Relaxed surfaces of ThCoSb (F-43m)

Miller indices refer to the conventional cell with roughly a = 6.5 Å. A slab's termination, or an adsorbate's site, needn't be the most stable one. Unless it was free, the lattice is the bulk crystal's, which may come from another functional.

A (100) slab (10 Co, 10 Sb and 10 Th atoms), relaxed in r2SCAN:
30
Lattice="6.5002 0 0 0 6.5002 0 0 0 31.8706" pbc="T T F"
Co 1.625 4.875 8.539
Sb 3.295 0.045 9.448
Sb 6.456 3.205 9.448
Th 3.222 3.278 9.448
Th 0.028 6.472 9.448
Co 1.625 1.625 11.096
Co 4.875 4.875 11.097
Sb 6.49 0.01 12.673
Sb 3.26 3.24 12.673
Th 0.011 3.262 12.693
Th 3.239 6.489 12.693
Co 4.875 1.625 14.301
Co 1.625 4.875 14.323
Sb 3.248 0 15.935
Th 6.497 0 15.935
Sb 0.002 3.25 15.935
Th 3.253 3.25 15.935
Co 1.625 1.625 17.547
Co 4.875 4.875 17.57
Th 3.239 0.012 19.178
Th 0.011 3.238 19.178
Sb 3.26 3.26 19.198
Sb 6.49 6.49 19.198
Co 4.875 1.625 20.774
Co 1.625 4.875 20.775
Th 0.028 0.028 22.423
Th 3.222 3.222 22.423
Sb 6.456 3.295 22.423
Sb 3.295 6.456 22.423
Co 1.625 1.625 23.332

A (100) slab (5 Co, 5 Sb and 5 Th atoms), relaxed in r2SCAN with the first 6 atoms held:
15
Lattice="4.5964 0 0 0 4.5964 0 0 0 30.2456" pbc="T T F"
Co 2.298 0 12.685
Th 0 0 14.31
Sb 2.298 2.298 14.31
Co 0 2.298 15.935
Sb 0 0 17.56
Th 2.298 2.298 17.56
Sb 2.298 2.298 7.815
Th 0 0 7.889
Co 0 2.298 9.422
Sb 0 0 11.076
Th 2.298 2.298 11.073
Co 2.298 0 19.116
Th 0 0 20.84
Sb 2.298 2.298 20.767
Co 0 2.298 21.801

A (110) slab (7 Co, 7 Sb and 7 Th atoms), relaxed in r2SCAN:
21
Lattice="4.5964 0 0 0 6.5002 0 0 0 29.4091" pbc="T T F"
Sb 0 3.291 7.683
Th 0 0.048 7.847
Co 2.298 1.675 8.169
Co 0 5.087 9.879
Th 2.298 3.206 10.032
Sb 2.298 6.47 10.108
Co 2.298 1.555 12.44
Sb 0 3.177 12.415
Th 0 6.447 12.4
Th 2.298 3.19 14.705
Co 0 4.841 14.705
Sb 2.298 6.44 14.705
Co 2.298 1.555 16.97
Sb 0 3.177 16.994
Th 0 6.447 17.009
Sb 2.298 6.47 19.301
Th 2.298 3.206 19.377
Co 0 5.087 19.53
Co 2.298 1.675 21.24
Th 0 0.048 21.562
Sb 0 3.291 21.726

A (210) slab (10 Co, 10 Sb and 10 Th atoms), relaxed in r2SCAN with the first 12 atoms held:
30
Lattice="6.5002 0 0 -3.2501 7.2675 0 0 0 29.4282" pbc="T T F"
Th 0 1.453 12.17
Sb 3.25 1.453 12.17
Co 1.625 6.541 12.897
Sb 0 4.36 13.624
Th 3.25 4.36 13.624
Co 1.625 2.18 14.351
Sb 0 0 15.077
Th 3.25 0 15.077
Co -1.625 5.087 15.804
Th 0 2.907 16.531
Sb 3.25 2.907 16.531
Co 4.875 0.727 17.258
Sb -0.093 7.158 7.776
Th 3.178 7.252 7.966
Co 1.631 5.223 8.859
Sb 0.061 2.913 9.202
Th 3.305 2.867 9.218
Co 1.475 0.682 9.898
Th 0.048 5.788 10.697
Sb 3.292 5.777 10.76
Co 4.741 3.558 11.298
Sb 0.127 5.837 17.938
Th 3.381 5.832 18.034
Co 1.619 3.623 18.661
Sb 0.085 1.464 19.492
Th 3.301 1.496 19.456
Co -1.619 6.556 19.73
Th 0.009 4.404 20.821
Sb 3.223 4.526 20.989
Co 5.041 2.748 21.065

A (310) slab (10 Co, 10 Sb and 10 Th atoms), relaxed in r2SCAN:
30
Lattice="6.5002 0 0 0 10.2778 0 0 0 24.87" pbc="T T F"
Sb 6.338 6.996 7.733
Th 3.062 7.085 7.903
Co 5.107 1.539 8.437
Sb 3.202 10.176 8.774
Th 6.484 10.139 8.874
Co 1.531 5.245 9.204
Co 4.486 7.941 9.522
Th 3.311 3.038 9.795
Sb 0.1 3.051 9.825
Th 0.014 6.174 10.842
Co 1.779 1.017 10.934
Sb 3.254 6.084 10.953
Co 4.872 4.069 11.845
Th 3.403 9.194 11.904
Sb 0.185 9.291 12.04
Sb 3.435 2.015 12.83
Th 0.152 2.112 12.966
Co 1.622 7.237 13.025
Co 5.03 0.011 13.936
Sb 0.003 5.222 13.917
Th 3.264 5.132 14.028
Sb 3.35 8.254 15.045
Th 0.061 8.268 15.075
Co 1.236 3.365 15.348
Co 4.781 6.06 15.666
Th 3.234 1.166 15.996
Sb 6.452 1.129 16.096
Co 1.857 9.767 16.433
Th 6.312 4.221 16.967
Sb 3.087 4.31 17.137
